Relaxed structures from a DFT study of gaseous GaCl2(OSiH3); name: dichloro(siloxo)gallium

They can include metastable forms and fragments. An ion may have rearranged or come apart. Learned potentials proposed many of the starting structures.

The neutral form of GaCl2(OSiH3) (2 Cl, 1 Ga, 3 H, 1 O and 1 Si atoms, singlet), relaxed in ωB97X-D3(BJ):
8
pbc="F F F"
Ga -0.953 0.072 1.397
Cl -1.617 2.035 0.977
Cl -1.604 -0.953 3.116
Si 0.846 -0.218 -1.124
O 0.16 -0.711 0.289
H -0.204 0.112 -2.121
H 1.685 0.986 -0.9
H 1.687 -1.323 -1.634

The cation of GaCl2(OSiH3) (2 Cl, 1 Ga, 3 H, 1 O and 1 Si atoms, charge +1, doublet), relaxed in ωB97X-D3(BJ):
8
pbc="F F F"
Ga -0.636 -0.459 1.437
Cl -0.442 1.737 1.125
Cl -1.41 -1.27 3.155
Si 0.555 -0.125 -1.284
O 0.012 -1.073 -0.09
H -0.311 -0.049 -2.469
H 0.215 1.344 -0.42
H 2.015 -0.105 -1.456

The anion of GaCl2(OSiH3) (2 Cl, 1 Ga, 3 H, 1 O and 1 Si atoms, charge -1, doublet), relaxed in ωB97X-D3(BJ):
8
pbc="F F F"
Ga -0.398 0.212 1.862
Cl -1.325 2.027 0.872
Cl -2.057 -1.142 2.563
Si 0.738 -0.208 -1.036
O 0.468 -0.672 0.481
H -0.494 -0.098 -1.871
H 1.456 1.098 -1.154
H 1.612 -1.217 -1.717

The neutral form of GaCl(OSiH3) (1 Cl, 1 Ga, 3 H, 1 O and 1 Si atoms, doublet), relaxed in ωB97X-D3(BJ):
7
pbc="F F F"
Ga -1.649 -0.827 0.884
Cl -3.588 0.011 1.311
Si 1.069 0.161 -0.446
O -0.475 0.259 0.1
H 1.915 1.147 0.269
H 1.103 0.45 -1.901
H 1.626 -1.2 -0.217

The cation of GaCl(OSiH3) (1 Cl, 1 Ga, 3 H, 1 O and 1 Si atoms, charge +1, singlet), relaxed in ωB97X-D3(BJ):
7
pbc="F F F"
Ga -1.831 -0.1 0.713
Cl -3.723 0.263 1.318
Si 1.203 -0.003 -0.45
O -0.277 -0.503 0.253
H 1.523 1.303 0.156
H 0.949 0.103 -1.898
H 2.155 -1.064 -0.092

The anion of GaCl(OSiH3) (1 Cl, 1 Ga, 3 H, 1 O and 1 Si atoms, charge -1, singlet), relaxed in ωB97X-D3(BJ):
7
pbc="F F F"
Ga 1.472 -1.933 0.319
Cl 1.199 -0.561 2.277
Si -0.507 0.474 -0.494
O 0.343 -0.862 -0.775
H -1.582 0.329 0.534
H -1.229 0.884 -1.75
H 0.304 1.669 -0.111
